Relaxed structures from a DFT study of an O vacancy holding one H in amorphous In-Si oxide (In:Si = 5:1)

They can include metastable forms and reference structures, such as a clean host or a free molecule. Learned potentials proposed many of the starting structures, and made any amorphous part.

A periodic cell (HIn50O94Si10, charge +1), relaxed in r2SCAN:
155
Lattice="12.6622 0 0 0 12.6622 0 0 0 12.6622" pbc="T T T"
O 0.487 2.8 0.02
Si 11.689 6.573 0.011
O 2.958 7.261 0.012
O 8.098 2.289 0.112
O 7.999 6.099 0.073
Si 11.515 2.547 0.165
O 0.076 5.35 0.15
O 1.7 9.897 0.241
O 11.214 0.947 0.261
O 9.017 8.498 0.284
O 4.869 12.089 0.262
O 5.218 9.402 0.36
O 1.429 12.641 0.377
O 11.576 10.634 0.626
O 9.01 11.91 0.605
O 5.686 2.504 0.769
In 6.942 11.241 0.797
In 3.988 3.918 0.942
O 5.605 5.304 0.933
In 3.49 10.615 1.027
O 3.046 2.005 1.114
Si 7.183 2.122 1.438
O 2.364 5.144 1.442
Si 2.674 6.751 1.518
O 11.022 6.855 1.475
In 0.183 9.014 1.51
O 11.207 3.303 1.588
O 6.866 0.568 1.84
In 8.853 7.078 1.791
In 10.738 12.309 1.814
In 0.537 4.24 1.922
In 4.686 0.834 1.965
In 1.508 0.886 2.33
O 1.44 7.456 2.318
In 5.518 8.434 2.387
O 7.635 3.255 2.501
O 6.873 10.101 2.495
O 3.928 6.933 2.585
O 3.107 12.204 2.695
O 3.806 9.639 2.776
In 6.308 4.92 2.901
O 7.013 6.915 2.885
O 12.37 0.125 3.043
O 4.434 4.177 2.976
O 9.477 1.309 3.062
In 9.766 3.388 3.217
O 1.468 2.815 3.302
O 9.531 5.432 3.327
O 9.533 11.506 3.343
O 12.06 8.978 3.406
O 12.626 5.227 3.64
In 11.389 6.822 3.632
O 4.998 1.653 3.827
O 9.502 7.893 3.777
Si 8.983 0.204 4.141
In 10.234 9.761 4.232
In 2.799 6.932 4.418
In 3.358 10.752 4.43
In 3.562 3.124 4.458
In 6.861 10.611 4.478
O 7.452 0.002 4.603
O 5.634 8.863 4.61
O 7.167 4.715 4.794
In 8.408 6.413 4.941
O 10.981 3.018 4.96
In 0.438 3.751 5.036
In 11.914 0.269 5.066
O 2.36 8.88 5.149
O 2.424 4.916 5.179
O 11.613 10.858 5.427
O 9.872 0.327 5.528
O 8.592 10.081 5.502
O 5.094 11.416 5.474
O 1.889 11.833 5.525
In 5.659 0.913 5.627
O 0.768 1.55 5.642
In 0.422 9.414 5.627
O 4.588 6.726 5.664
O 11.858 7.601 5.674
O 3.38 1.489 5.892
Si 5.588 7.973 5.949
O 4.944 3.829 6.064
Si 6.571 3.994 6.14
Si 2.047 0.651 6.21
O 7.166 2.472 6.271
O 7.146 7.54 6.28
O 9.959 5.904 6.383
Si 10.867 7.14 6.909
In 9.428 11.312 6.928
In 10.543 3.336 6.965
O 12.563 4.194 7.009
In 3.712 5.265 7.025
O 7.052 5.001 7.269
O 5.064 8.828 7.252
O 2.318 6.822 7.424
O 9.969 8.443 7.362
O 5.979 0.337 7.623
O 0.822 9.49 7.709
In 5.328 11.002 7.662
O 1.756 0.595 7.824
O 11.626 1.677 7.89
In 7.986 8.444 7.976
In 2.97 8.689 8.031
O 7.602 10.482 7.98
O 2.44 3.913 8.12
O 11.134 11.043 8.131
O 3.274 10.748 8.199
O 8.955 0.176 8.317
In 7.542 1.739 8.272
In 0.788 5.704 8.348
O 11.78 6.986 8.268
In 0.764 2.541 8.404
O 9.263 3.209 8.575
In 1.338 11.356 8.717
O 4.654 5.347 9.036
In 11.616 9.159 8.969
In 11.007 0.188 9.152
O 6.044 2.937 9.241
In 6.819 5.017 9.258
In 3.867 3.284 9.58
O 12.374 4.287 9.655
O 8.721 5.741 9.73
O 7.25 8.035 9.812
O 5.631 10.906 9.831
In 7.83 11.541 9.794
In 10.291 4.448 10.127
O 3.593 8.409 10.14
O 0.244 12.557 10.138
O 1.822 2.574 10.239
O 1.639 6.334 10.288
O 10.066 9.026 10.336
O 0.589 9.846 10.298
O 7.499 0.853 10.527
In 3.806 6.335 10.742
O 9.923 11.955 10.711
H 2.669 11.854 10.809
In 4.411 12.173 10.811
O 4.292 1.586 10.928
In 5.817 9.01 11.036
In 8.922 7.36 11.091
In 1.143 4.453 11.238
In 6.307 2.358 11.334
O 6.53 4.443 11.3
In 1.693 8.339 11.308
O 10.584 2.878 11.526
O 3.377 4.34 11.521
O 10.677 6.164 11.495
O 5.698 6.867 11.529
O 7.521 10.432 11.573
In 9.268 0.891 11.874
In 2.19 1.482 11.901
In 0.32 11.341 11.862
In 9.732 10.218 12.083
Si 6.501 5.699 12.332
O 12.511 7.95 12.356

A periodic cell (HIn50O94Si10, charge +1), relaxed in HSE06:
155
Lattice="12.6622 0 0 0 12.6622 0 0 0 12.6622" pbc="T T T"
O 0.473 2.808 0.023
Si 11.679 6.557 0.011
O 2.955 7.243 0.005
O 8.084 2.273 0.115
O 7.993 6.11 0.059
Si 11.502 2.569 0.173
O 0.074 5.343 0.151
O 1.42 0.004 0.341
O 11.185 0.975 0.267
O 9.018 8.503 0.275
O 1.715 9.894 0.256
O 4.877 12.074 0.281
O 5.207 9.377 0.362
O 11.59 10.642 0.588
O 9.025 11.911 0.605
O 5.681 2.494 0.767
In 6.965 11.267 0.815
In 3.989 3.926 0.942
O 5.61 5.29 0.913
In 3.51 10.592 1.035
O 3.05 2.014 1.111
Si 7.173 2.121 1.441
O 2.366 5.143 1.455
Si 2.674 6.75 1.515
O 10.976 6.799 1.457
In 0.188 9.011 1.502
O 11.206 3.314 1.6
In 8.834 7.085 1.779
In 10.76 12.297 1.79
O 6.856 0.573 1.853
In 0.536 4.245 1.925
In 4.679 0.837 1.964
In 1.517 0.892 2.303
O 1.452 7.465 2.306
In 5.529 8.445 2.391
O 7.63 3.251 2.499
O 6.866 10.126 2.496
O 3.929 6.944 2.576
O 3.101 12.207 2.669
O 6.992 6.92 2.834
O 3.846 9.666 2.795
In 6.318 4.926 2.881
O 12.408 0.076 2.998
O 4.458 4.16 2.966
O 9.505 1.308 3.083
In 9.762 3.389 3.224
O 1.449 2.808 3.3
O 9.499 5.426 3.333
O 12.001 8.912 3.341
O 9.599 11.497 3.343
O 12.613 5.227 3.632
In 11.351 6.798 3.604
O 4.969 1.633 3.834
O 9.467 7.877 3.782
Si 9.053 0.187 4.155
In 10.237 9.725 4.234
In 2.829 6.933 4.403
In 3.349 10.778 4.423
In 3.56 3.148 4.455
In 6.873 10.618 4.476
O 5.676 8.858 4.618
O 7.525 12.654 4.637
O 7.131 4.747 4.794
In 12.022 0.09 5.019
O 10.934 3.123 4.983
In 0.399 3.747 5.025
In 8.413 6.401 4.964
O 2.353 8.876 5.101
O 2.424 4.94 5.166
O 11.676 10.747 5.395
O 9.982 0.281 5.516
O 8.605 10.1 5.496
O 5.1 11.421 5.454
O 1.88 11.879 5.486
In 5.682 0.91 5.602
O 0.698 1.53 5.644
O 4.577 6.754 5.688
O 11.814 7.596 5.662
In 0.441 9.31 5.67
O 3.333 1.543 5.879
Si 5.596 7.984 5.961
O 4.923 3.858 6.059
Si 6.545 4.011 6.134
Si 2.02 0.689 6.196
O 7.132 2.487 6.264
O 7.145 7.538 6.305
O 9.931 5.93 6.41
Si 10.844 7.155 6.92
In 9.383 11.337 6.931
In 10.563 3.303 6.99
O 12.587 4.178 7.013
In 3.692 5.274 7.03
O 7.032 4.996 7.274
O 5.071 8.849 7.254
O 9.954 8.446 7.397
O 2.317 6.832 7.457
O 5.98 0.339 7.588
O 0.834 9.5 7.725
In 5.324 11.019 7.663
O 1.744 0.6 7.807
O 11.622 1.721 8.007
In 7.972 8.464 7.981
O 7.593 10.498 7.993
O 2.45 3.916 8.139
In 2.995 8.68 8.078
O 11.091 11.037 8.102
O 11.796 7.014 8.249
O 3.282 10.737 8.184
O 8.937 0.198 8.309
In 7.529 1.751 8.258
In 0.777 2.556 8.413
In 0.776 5.712 8.355
O 9.247 3.227 8.562
In 1.372 11.355 8.714
O 4.655 5.339 9.043
In 11.618 9.181 8.972
In 11.006 0.159 9.147
O 6.037 2.925 9.247
In 6.821 4.989 9.256
In 3.866 3.297 9.595
O 12.365 4.316 9.658
O 8.701 5.731 9.758
O 7.293 8.099 9.84
O 5.623 10.919 9.84
In 7.815 11.559 9.803
In 10.28 4.445 10.126
O 0.239 12.492 10.112
O 1.815 2.583 10.248
O 3.586 8.396 10.152
O 1.645 6.324 10.293
O 0.608 9.813 10.306
O 10.106 9.028 10.364
O 7.492 0.858 10.537
In 3.808 6.33 10.742
O 9.895 11.971 10.7
H 2.689 11.833 10.808
In 4.422 12.176 10.846
O 4.289 1.584 10.931
In 8.942 7.364 11.089
In 5.845 9.018 11.06
In 1.131 4.46 11.235
In 6.304 2.356 11.337
O 6.534 4.431 11.295
In 1.687 8.315 11.319
O 10.569 2.906 11.542
O 3.368 4.339 11.525
O 10.689 6.166 11.474
O 5.704 6.857 11.502
O 7.51 10.468 11.592
In 9.265 0.894 11.88
In 2.195 1.51 11.905
In 0.359 11.317 11.85
In 9.732 10.222 12.079
Si 6.504 5.695 12.315
O 12.512 7.931 12.382

A periodic cell (In50O95Si10), relaxed in r2SCAN:
155
Lattice="12.6622 0 0 0 12.6622 0 0 0 12.6622" pbc="T T T"
O 0.453 2.79 0.03
Si 11.697 6.567 0.026
O 2.936 7.25 0.027
O 8.133 2.367 0.07
O 0.103 5.361 0.141
O 7.954 6.155 0.051
Si 11.484 2.551 0.162
O 11.094 0.979 0.327
O 9.143 8.453 0.284
O 5.191 9.373 0.333
O 1.713 9.88 0.283
O 4.93 12.076 0.331
O 1.192 0.053 0.51
O 11.604 10.631 0.637
O 9.044 11.812 0.679
O 5.713 2.547 0.752
In 6.966 11.24 0.771
In 3.959 3.879 0.891
O 5.55 5.331 0.885
O 3.058 1.946 1.034
In 3.513 10.615 0.99
Si 7.203 2.177 1.409
O 2.361 5.123 1.459
Si 2.67 6.728 1.532
O 11.046 6.803 1.507
In 0.203 9.021 1.527
O 11.178 3.346 1.573
O 6.932 0.62 1.795
In 8.885 7.072 1.794
In 4.712 0.851 1.937
In 0.517 4.236 1.907
In 10.824 12.268 1.861
In 5.506 8.428 2.345
In 1.512 0.901 2.375
O 1.441 7.428 2.363
O 7.662 3.316 2.459
O 6.866 10.087 2.459
O 3.928 6.922 2.597
O 3.124 12.213 2.689
In 6.287 4.956 2.838
O 7.024 6.933 2.825
O 3.794 9.63 2.756
O 4.442 4.149 2.925
O 12.338 0.246 3.144
O 9.455 1.334 3.089
In 9.79 3.394 3.216
O 1.514 2.838 3.298
O 9.549 5.43 3.364
O 12.064 9.033 3.401
O 9.552 11.524 3.375
O 12.583 5.198 3.645
In 11.445 6.875 3.658
O 5.014 1.666 3.789
O 9.531 7.909 3.792
Si 8.933 0.211 4.127
In 10.268 9.786 4.299
In 3.574 3.122 4.426
In 2.781 6.983 4.423
In 6.86 10.571 4.442
In 3.364 10.761 4.404
O 7.393 12.636 4.528
O 5.647 8.822 4.584
O 7.112 4.787 4.745
In 8.445 6.415 4.942
O 11.051 2.906 4.961
In 0.505 3.764 5.035
In 11.783 0.512 5.142
O 2.436 4.93 5.161
O 2.354 8.916 5.196
O 11.598 10.999 5.44
O 5.107 11.382 5.448
O 8.572 10.085 5.508
O 1.896 11.812 5.52
O 9.727 0.376 5.574
In 5.625 0.873 5.574
O 0.823 1.579 5.669
O 4.579 6.718 5.66
O 11.892 7.709 5.68
In 0.464 9.635 5.719
O 3.405 1.441 5.853
Si 5.6 7.95 5.936
O 4.933 3.825 6.047
O 7.163 2.483 6.114
Si 6.556 4.009 6.066
Si 2.063 0.623 6.219
O 7.16 7.511 6.268
O 10.051 5.9 6.351
Si 10.912 7.176 6.896
In 9.335 11.368 6.941
In 10.603 3.408 6.953
O 12.597 4.212 6.994
In 3.698 5.255 7.013
O 7.093 4.949 7.228
O 5.099 8.801 7.242
O 9.958 8.431 7.337
O 2.321 6.814 7.43
O 6.014 0.342 7.566
In 5.362 10.989 7.644
O 1.799 0.605 7.838
O 11.624 1.641 7.814
O 0.841 9.587 7.782
In 7.995 8.444 7.956
In 2.942 8.714 7.974
O 7.6 10.486 7.983
O 3.32 10.747 8.042
In 7.582 1.805 8.073
O 2.443 3.894 8.116
O 10.964 11.044 8.159
O 11.81 7.021 8.261
O 8.869 0.232 8.431
In 0.768 2.506 8.402
In 0.788 5.709 8.369
O 9.295 3.233 8.515
O 4.675 5.287 9.017
In 11.667 9.235 8.963
In 1.644 11.482 9.037
In 10.986 0.193 9.164
O 6.24 2.908 9.23
In 6.861 5.02 9.219
In 3.843 3.289 9.606
O 12.374 4.262 9.629
O 8.756 5.737 9.713
O 7.259 7.996 9.783
O 5.626 10.83 9.805
In 7.823 11.489 9.836
In 10.308 4.441 10.133
O 3.548 8.392 10.095
O 0.139 12.581 10.177
O 1.807 2.542 10.255
O 1.61 6.307 10.302
O 10.104 9.03 10.325
O 0.605 9.855 10.343
In 3.773 6.332 10.698
O 9.838 11.981 10.732
O 4.367 1.723 10.927
O 2.724 12.026 10.876
In 4.789 12.348 10.87
O 7.084 0.469 10.982
In 5.799 8.998 11.003
In 8.946 7.368 11.074
In 1.13 4.385 11.248
In 6.38 2.419 11.312
O 6.511 4.498 11.261
In 1.688 8.329 11.32
O 10.592 2.879 11.499
O 3.355 4.375 11.501
O 10.68 6.151 11.514
O 5.648 6.894 11.488
O 7.548 10.31 11.591
In 2.193 1.266 11.821
In 0.406 11.337 11.888
In 9.18 0.792 12.006
In 9.787 10.193 12.091
Si 6.462 5.744 12.302
O 12.505 7.953 12.382

A periodic cell (In50O95Si10), relaxed in HSE06:
155
Lattice="12.6622 0 0 0 12.6622 0 0 0 12.6622" pbc="T T T"
O 0.433 2.818 0.049
O 7.955 6.153 0.031
Si 11.684 6.562 0.017
O 2.946 7.243 0.014
O 8.113 2.347 0.073
O 0.1 5.371 0.144
Si 11.465 2.589 0.178
O 11.063 1.019 0.341
O 9.116 8.463 0.268
O 5.2 9.36 0.346
O 1.729 9.881 0.302
O 4.934 12.063 0.344
O 1.163 0.091 0.463
O 11.613 10.632 0.602
O 9.055 11.813 0.68
O 5.705 2.531 0.751
In 6.979 11.259 0.791
In 3.96 3.883 0.882
O 5.559 5.311 0.86
O 3.063 1.95 1.017
In 3.537 10.59 1.004
Si 7.19 2.17 1.415
O 2.37 5.127 1.458
Si 2.684 6.73 1.518
O 10.989 6.763 1.473
In 0.211 9.009 1.523
O 11.171 3.369 1.595
O 6.92 0.619 1.816
In 8.853 7.078 1.773
In 10.847 12.259 1.824
In 4.702 0.85 1.932
In 0.522 4.242 1.904
In 1.523 0.913 2.326
O 1.473 7.446 2.341
In 5.523 8.449 2.366
O 7.651 3.31 2.458
O 6.868 10.123 2.477
O 3.943 6.929 2.578
O 3.11 12.214 2.655
In 6.287 4.959 2.817
O 6.995 6.935 2.775
O 3.841 9.664 2.784
O 4.456 4.128 2.909
O 12.404 0.135 3.087
O 9.487 1.338 3.115
In 9.775 3.403 3.227
O 1.487 2.824 3.301
O 11.99 8.925 3.336
O 9.512 5.438 3.357
O 9.644 11.521 3.381
O 12.617 5.228 3.624
In 11.369 6.816 3.617
O 4.972 1.639 3.795
O 9.471 7.891 3.792
Si 9.046 0.203 4.163
In 10.252 9.733 4.277
In 3.555 3.148 4.416
In 2.81 6.96 4.391
In 3.332 10.795 4.401
In 6.872 10.602 4.454
O 5.692 8.833 4.6
O 7.513 12.639 4.62
O 7.083 4.809 4.737
O 10.979 3.11 4.969
In 0.434 3.764 5.021
In 8.43 6.405 4.965
In 11.995 0.146 5.097
O 2.428 4.947 5.15
O 2.348 8.895 5.119
O 11.682 10.781 5.421
O 5.101 11.404 5.421
O 8.591 10.11 5.503
O 1.881 11.895 5.484
O 9.932 0.314 5.561
In 5.638 0.883 5.555
O 0.727 1.555 5.688
O 4.567 6.749 5.678
O 11.839 7.633 5.668
In 0.463 9.38 5.758
O 3.358 1.525 5.853
Si 5.598 7.97 5.949
O 4.91 3.859 6.027
O 7.126 2.502 6.113
Si 6.528 4.028 6.055
Si 2.042 0.686 6.221
O 7.149 7.518 6.297
O 9.972 5.929 6.394
Si 10.866 7.17 6.919
In 9.308 11.384 6.949
In 10.615 3.351 6.971
O 12.614 4.198 7.007
In 3.678 5.262 7.016
O 7.056 4.959 7.221
O 5.089 8.831 7.244
O 9.953 8.447 7.368
O 5.999 0.346 7.535
O 2.321 6.821 7.461
In 5.341 11.009 7.646
O 1.8 0.635 7.839
O 0.847 9.522 7.792
O 11.619 1.709 7.981
In 7.984 8.467 7.958
In 2.956 8.703 8.043
O 7.588 10.502 7.99
O 3.303 10.739 8.033
In 7.573 1.813 8.056
O 2.453 3.903 8.141
O 10.962 11.058 8.128
O 11.8 7.025 8.254
O 8.849 0.241 8.41
In 0.776 2.544 8.427
In 0.773 5.724 8.376
O 9.271 3.253 8.499
O 4.679 5.274 9.023
In 11.678 9.26 8.967
In 1.673 11.511 9.044
In 10.987 0.174 9.175
O 6.263 2.892 9.236
In 6.877 4.977 9.209
In 3.832 3.311 9.626
O 12.373 4.302 9.645
O 8.739 5.731 9.732
O 7.313 8.073 9.812
O 5.612 10.839 9.811
In 7.8 11.509 9.838
In 10.303 4.444 10.121
O 3.55 8.383 10.111
O 0.137 12.512 10.164
O 1.794 2.562 10.278
O 1.622 6.308 10.304
O 0.647 9.835 10.343
O 10.152 9.045 10.35
In 3.786 6.331 10.694
O 9.806 12.009 10.722
O 4.371 1.735 10.911
O 2.748 12.056 10.864
In 4.808 12.36 10.895
O 7.059 0.472 10.985
In 5.834 9.011 11.031
In 8.966 7.375 11.064
O 6.511 4.491 11.25
In 6.377 2.421 11.314
In 1.121 4.404 11.256
In 1.685 8.306 11.329
O 10.576 2.925 11.523
O 3.349 4.386 11.505
O 10.696 6.166 11.479
O 5.663 6.894 11.465
O 7.537 10.356 11.607
In 2.204 1.273 11.807
In 0.441 11.312 11.883
In 9.176 0.794 12.021
In 9.782 10.197 12.088
Si 6.468 5.741 12.282
O 12.507 7.945 12.4

A periodic cell (HIn50O94Si10, charge -1), relaxed in r2SCAN:
155
Lattice="12.6622 0 0 0 12.6622 0 0 0 12.6622" pbc="T T T"
Si 11.68 6.571 0.006
O 2.997 7.345 0.026
O 8.083 2.273 0.123
O 0.474 2.826 0.115
O 0.086 5.375 0.146
O 7.956 6.133 0.077
Si 11.511 2.584 0.206
O 1.64 9.878 0.245
O 11.176 0.99 0.298
O 9.049 8.498 0.265
O 1.343 0.011 0.376
O 5.535 9.23 0.446
O 4.96 12.022 0.522
O 11.549 10.636 0.599
O 9.008 11.909 0.614
In 3.673 10.363 0.711
O 5.693 2.501 0.822
In 3.981 3.879 0.923
O 5.566 5.34 0.929
In 6.946 11.239 0.868
O 3.077 1.962 1.067
O 2.389 5.182 1.413
Si 7.185 2.125 1.469
Si 2.691 6.787 1.516
O 11.007 6.844 1.471
In 0.169 9.027 1.494
O 11.169 3.36 1.612
In 8.84 7.101 1.784
In 10.745 12.297 1.8
O 6.94 0.595 1.94
In 0.554 4.271 1.911
In 4.69 0.773 2.043
In 1.484 0.951 2.259
O 1.433 7.47 2.295
In 5.585 8.445 2.45
O 7.663 3.302 2.485
O 3.92 6.997 2.611
O 7.042 10.055 2.568
O 3.92 9.797 2.66
In 6.288 4.9 2.886
O 7.036 6.885 2.936
O 12.365 0.132 3.022
O 4.391 4.219 2.972
O 3.039 12.439 2.979
O 9.488 1.342 3.103
In 9.761 3.412 3.23
O 1.482 2.861 3.289
O 9.546 5.455 3.354
O 12.049 8.983 3.393
O 9.555 11.54 3.358
O 0.01 5.266 3.646
In 11.372 6.812 3.626
O 5.113 1.742 3.843
O 9.495 7.908 3.761
Si 9.007 0.229 4.166
In 10.218 9.771 4.203
In 3.331 10.826 4.337
In 3.577 3.103 4.446
In 2.795 6.905 4.432
In 6.872 10.628 4.51
O 5.617 8.874 4.626
O 7.491 0.006 4.668
O 7.145 4.731 4.79
In 8.371 6.439 4.928
In 11.945 0.239 5.036
O 11.003 3.058 4.954
In 0.459 3.759 5.029
O 2.371 8.896 5.057
O 2.443 4.897 5.193
O 11.607 10.839 5.42
O 9.918 0.338 5.543
O 8.615 10.08 5.513
O 5.086 11.426 5.466
In 5.69 0.937 5.633
O 0.786 1.533 5.588
In 0.436 9.407 5.561
O 1.872 11.775 5.629
O 4.588 6.725 5.684
O 11.875 7.597 5.658
O 3.391 1.459 5.867
Si 5.565 7.986 5.966
O 4.954 3.817 6.081
Si 2.046 0.643 6.198
Si 6.579 4.013 6.15
O 7.211 2.506 6.272
O 7.13 7.586 6.304
O 9.93 5.962 6.368
Si 10.88 7.156 6.892
In 9.487 11.301 6.929
In 10.599 3.303 6.964
O 12.59 4.192 7.008
In 3.706 5.244 7.042
O 4.998 8.858 7.239
O 7.052 5.045 7.262
O 2.289 6.804 7.387
O 10.013 8.482 7.357
O 6.03 0.335 7.603
O 0.845 9.468 7.648
In 5.357 11.006 7.631
O 1.75 0.621 7.812
O 11.667 1.659 7.882
In 8.031 8.462 7.989
In 2.92 8.693 8.019
O 7.648 10.493 7.972
O 11.237 11.066 8.126
O 2.447 3.894 8.16
O 8.984 0.173 8.281
In 7.592 1.767 8.269
O 11.783 6.975 8.256
In 0.793 5.678 8.379
O 3.25 10.799 8.351
In 0.786 2.518 8.485
O 9.322 3.211 8.563
In 1.183 11.375 8.611
O 4.653 5.333 9.023
In 11.611 9.141 8.971
In 10.976 0.212 9.165
O 6.13 2.973 9.201
In 6.816 5.018 9.264
In 3.898 3.267 9.611
O 12.377 4.253 9.665
O 8.726 5.734 9.727
O 7.265 8.038 9.805
O 5.629 10.897 9.768
In 7.748 11.604 9.785
O 3.488 8.311 10.037
In 10.3 4.44 10.126
O 0.198 12.549 10.113
O 1.82 2.533 10.321
O 1.592 6.285 10.325
O 10.044 9.013 10.306
O 0.57 9.833 10.261
In 3.818 11.8 10.374
O 7.627 0.944 10.463
In 3.779 6.321 10.722
O 9.914 11.955 10.709
O 4.406 1.638 10.853
In 5.879 9.064 11.044
In 8.916 7.349 11.092
In 6.316 2.317 11.335
In 1.158 4.36 11.286
O 6.531 4.43 11.318
In 1.663 8.327 11.295
O 3.384 4.371 11.528
O 10.66 6.148 11.5
O 5.686 6.856 11.456
H 3.778 10.178 11.501
O 10.592 2.907 11.55
O 7.532 10.484 11.56
In 2.477 1.212 11.79
In 0.332 11.344 11.848
In 9.281 0.899 11.89
In 9.709 10.234 12.05
Si 6.464 5.709 12.317
O 12.469 7.957 12.334

A periodic cell (HIn50O94Si10, charge -1), relaxed in HSE06:
155
Lattice="12.6622 0 0 0 12.6622 0 0 0 12.6622" pbc="T T T"
Si 11.67 6.557 0.015
O 2.984 7.335 0.021
O 8.069 2.266 0.121
O 0.439 2.85 0.144
O 7.937 6.158 0.061
Si 11.48 2.615 0.227
O 0.092 5.381 0.155
O 1.669 9.877 0.24
O 1.327 0.046 0.324
O 11.135 1.026 0.317
O 9.046 8.504 0.255
O 5.56 9.21 0.477
O 11.573 10.646 0.568
O 9.023 11.905 0.621
O 4.967 11.994 0.554
In 3.703 10.328 0.722
O 5.691 2.499 0.819
In 3.978 3.88 0.909
O 5.563 5.337 0.91
In 6.962 11.263 0.896
O 3.087 1.958 1.041
O 2.394 5.178 1.432
Si 7.175 2.131 1.469
Si 2.699 6.78 1.513
O 10.956 6.788 1.459
In 0.201 9.032 1.493
O 11.143 3.388 1.63
In 8.82 7.112 1.77
In 10.771 12.286 1.778
O 6.935 0.605 1.946
In 0.549 4.277 1.916
In 4.684 0.779 2.034
In 1.493 0.964 2.209
O 1.457 7.477 2.297
O 7.658 3.304 2.482
In 5.596 8.456 2.475
O 3.932 6.997 2.603
O 7.033 10.085 2.587
O 3.926 9.797 2.676
In 6.29 4.905 2.865
O 7.026 6.886 2.913
O 3.028 12.44 2.942
O 12.401 0.102 2.974
O 4.413 4.188 2.952
O 9.505 1.35 3.131
In 9.752 3.418 3.245
O 1.466 2.856 3.285
O 12.013 8.929 3.34
O 9.517 5.454 3.371
O 9.617 11.539 3.359
O 12.655 5.269 3.64
In 11.332 6.79 3.604
O 9.465 7.907 3.752
O 5.088 1.713 3.851
Si 9.068 0.218 4.181
In 10.226 9.747 4.198
In 3.329 10.858 4.321
In 3.578 3.119 4.439
In 2.818 6.907 4.411
In 6.886 10.639 4.524
O 5.646 8.877 4.639
O 7.557 -0.001 4.702
O 7.107 4.759 4.788
In 8.358 6.442 4.932
In 12.034 0.102 4.983
O 10.974 3.14 4.975
In 0.435 3.761 5.018
O 2.367 8.889 5.027
O 2.442 4.915 5.172
O 11.668 10.758 5.377
O 10.015 0.301 5.534
O 8.635 10.095 5.508
O 5.093 11.432 5.454
In 5.714 0.936 5.617
O 0.731 1.517 5.593
O 11.827 7.604 5.642
In 0.449 9.322 5.57
O 1.874 11.813 5.596
O 4.568 6.751 5.707
O 3.353 1.505 5.856
Si 5.558 8 5.981
O 4.929 3.847 6.076
Si 6.552 4.033 6.146
Si 2.027 0.674 6.185
O 7.173 2.523 6.269
O 7.117 7.594 6.328
O 9.887 6.007 6.38
Si 10.853 7.177 6.896
In 9.45 11.326 6.929
In 10.637 3.256 6.985
O 12.615 4.17 7.012
In 3.677 5.247 7.045
O 4.981 8.882 7.239
O 7.029 5.051 7.262
O 2.269 6.796 7.409
O 9.999 8.494 7.395
O 6.037 0.332 7.577
O 0.861 9.488 7.64
In 5.351 11.02 7.634
O 1.745 0.62 7.798
O 11.677 1.682 7.985
In 8.017 8.482 7.992
In 2.909 8.682 8.028
O 7.65 10.507 7.981
O 11.194 11.057 8.094
O 2.457 3.888 8.187
O 11.79 6.999 8.233
O 8.977 0.195 8.274
In 7.592 1.782 8.258
In 0.771 5.676 8.394
O 3.258 10.789 8.367
In 0.807 2.52 8.511
O 9.324 3.223 8.541
In 1.21 11.374 8.596
O 4.649 5.333 9.027
In 11.602 9.161 8.969
In 10.977 0.178 9.163
O 6.156 2.975 9.202
In 6.822 5.005 9.257
In 3.898 3.304 9.634
O 12.37 4.256 9.67
O 8.716 5.714 9.755
O 7.318 8.079 9.832
O 5.644 10.873 9.763
In 7.739 11.623 9.79
O 3.398 8.289 10.024
In 10.294 4.427 10.122
O 0.198 12.481 10.082
O 1.57 6.256 10.335
O 10.082 9.015 10.339
O 0.564 9.798 10.259
O 1.808 2.521 10.352
In 3.817 11.692 10.4
O 7.626 0.947 10.47
In 3.765 6.331 10.714
O 9.897 11.97 10.706
O 4.421 1.711 10.862
In 8.949 7.343 11.09
In 5.963 9.076 11.098
In 6.332 2.334 11.329
In 1.142 4.346 11.297
O 6.514 4.444 11.307
In 1.628 8.287 11.295
O 5.672 6.872 11.438
O 3.365 4.395 11.532
O 10.681 6.147 11.482
H 3.865 10.076 11.506
O 10.57 2.934 11.569
O 7.536 10.529 11.581
In 2.542 1.175 11.755
In 0.37 11.321 11.833
In 9.271 0.896 11.901
In 9.716 10.238 12.052
Si 6.45 5.725 12.299
O 12.463 7.949 12.376
